Relaxed surfaces of CuGaTeS (Cc)

Miller indices refer to the conventional cell with roughly a = 8.0 Å, b = 8.0 Å, c = 6.8 Å, beta = 124.6°. A slab's termination, or an adsorbate's site, needn't be the most stable one. Unless it was free, the lattice is the bulk crystal's, which may come from another functional.

A (11-1) slab (6 Cu, 6 Ga, 6 S and 6 Te atoms), relaxed in r2SCAN+rVV10 with the first 8 atoms held:
24
Lattice="5.6459 0 0 -2.7618 6.2965 0 0 0 28.4848" pbc="T T F"
Cu -0.519 1.457 12.149
S 0.946 5.996 12.498
Cu 2.031 4.098 13.133
S 0.916 2.201 13.753
Ga 2.306 0.388 14.218
Te -1.958 4.704 15.016
Ga -0.298 2.804 15.64
Te 3.732 0.875 16.336
S 3.482 2.314 7.298
Cu -0.589 3.625 7.892
Cu 4.481 0.634 8.362
S 0.97 4.821 8.767
Ga 2.393 2.957 9.16
Te 0.803 0.998 9.946
Ga -0.327 5.391 10.64
Te 3.723 3.456 11.349
Cu 2.352 5.156 17.183
S 0.926 3.392 17.535
Cu 2.105 1.57 18.2
S -1.718 5.87 18.654
Ga -0.472 3.969 19.323
Ga 2.157 6.244 19.967
Te 3.597 2.11 20.23
Te 1.012 4.494 21.37

A (110) slab (6 Cu, 6 Ga, 6 S and 6 Te atoms), relaxed in r2SCAN+rVV10 with the first 10 atoms held:
24
Lattice="5.6459 0 0 -2.761 6.2411 0 0 0 28.8817" pbc="T T F"
Te 0.847 0.272 11.625
Cu -0.853 2.11 12.193
Te 0.804 3.984 12.825
Cu -0.518 5.989 13.731
S 3.677 1.481 14.086
Ga 2.464 3.356 14.724
S -1.937 5.226 15.352
Ga 5.068 0.777 15.821
Te 0.847 2.77 16.689
Cu -0.852 4.608 17.256
Te 1.157 1.617 7.386
Cu 5.083 0.08 8.092
Cu -0.246 3.091 8.905
S 0.823 5.155 9.088
Ga 2.345 0.898 9.563
S 3.688 2.703 10.279
Ga 2.317 4.518 10.771
Te 3.571 0.243 17.905
Cu 2.173 2.214 18.845
S 3.628 3.966 19.118
Ga 2.434 5.882 19.87
Ga -0.183 3.447 20.367
S 0.827 1.455 20.516
Te 0.911 5.184 21.836

A (221) slab (12 Cu, 12 Ga, 12 S and 12 Te atoms), relaxed in r2SCAN+rVV10 with the first 16 atoms held:
48
Lattice="5.6459 0 0 0.1246 15.8127 0 0 0 24.6" pbc="T T F"
Ga 2.306 5.197 11.127
Ga 2.463 1.377 11.26
S 3.708 3.349 11.256
Te 3.732 7.363 11.311
Cu 2.032 9.286 11.26
Te 3.689 11.264 11.258
S 3.801 15.209 11.257
Cu 2.367 13.454 11.475
Ga 5.192 15.097 13.125
Te 0.847 1.45 13.309
Cu 4.793 3.374 13.258
Te 0.804 5.352 13.257
S 0.916 9.296 13.255
Ga 5.349 11.277 13.258
S 0.947 13.249 13.255
Cu 5.128 7.541 13.473
Te 3.924 3.389 6.906
Te 3.86 7.339 6.987
S 3.895 15.116 7.121
S 3.831 11.239 7.302
Ga 2.802 1.299 7.66
Cu 2.627 5.302 7.893
Cu 2.701 9.394 7.911
Ga 2.955 13.229 7.876
Ga 5.233 7.263 9.129
Ga 5.195 10.988 9.15
Cu 4.878 15.211 9.199
Te 0.785 1.406 9.256
Cu 4.939 3.61 9.291
S 0.889 5.294 9.29
S 0.946 9.203 9.271
Te 0.891 13.253 9.357
S 3.626 3.351 15.226
S 3.655 7.346 15.18
Te 3.656 15.232 15.246
Ga 2.443 5.409 15.284
Ga 2.211 9.212 15.267
Te 3.724 11.369 15.311
Cu 1.868 13.24 15.351
Cu 2.171 1.619 15.527
Ga 5.5 3.203 16.5
Cu 5.334 7.392 16.582
Ga 5.752 15.121 16.714
Cu 0.101 11.533 16.825
S 0.803 1.352 17.353
Te 0.92 5.331 17.43
Te 1.021 9.286 17.523
S 1.11 13.367 17.491
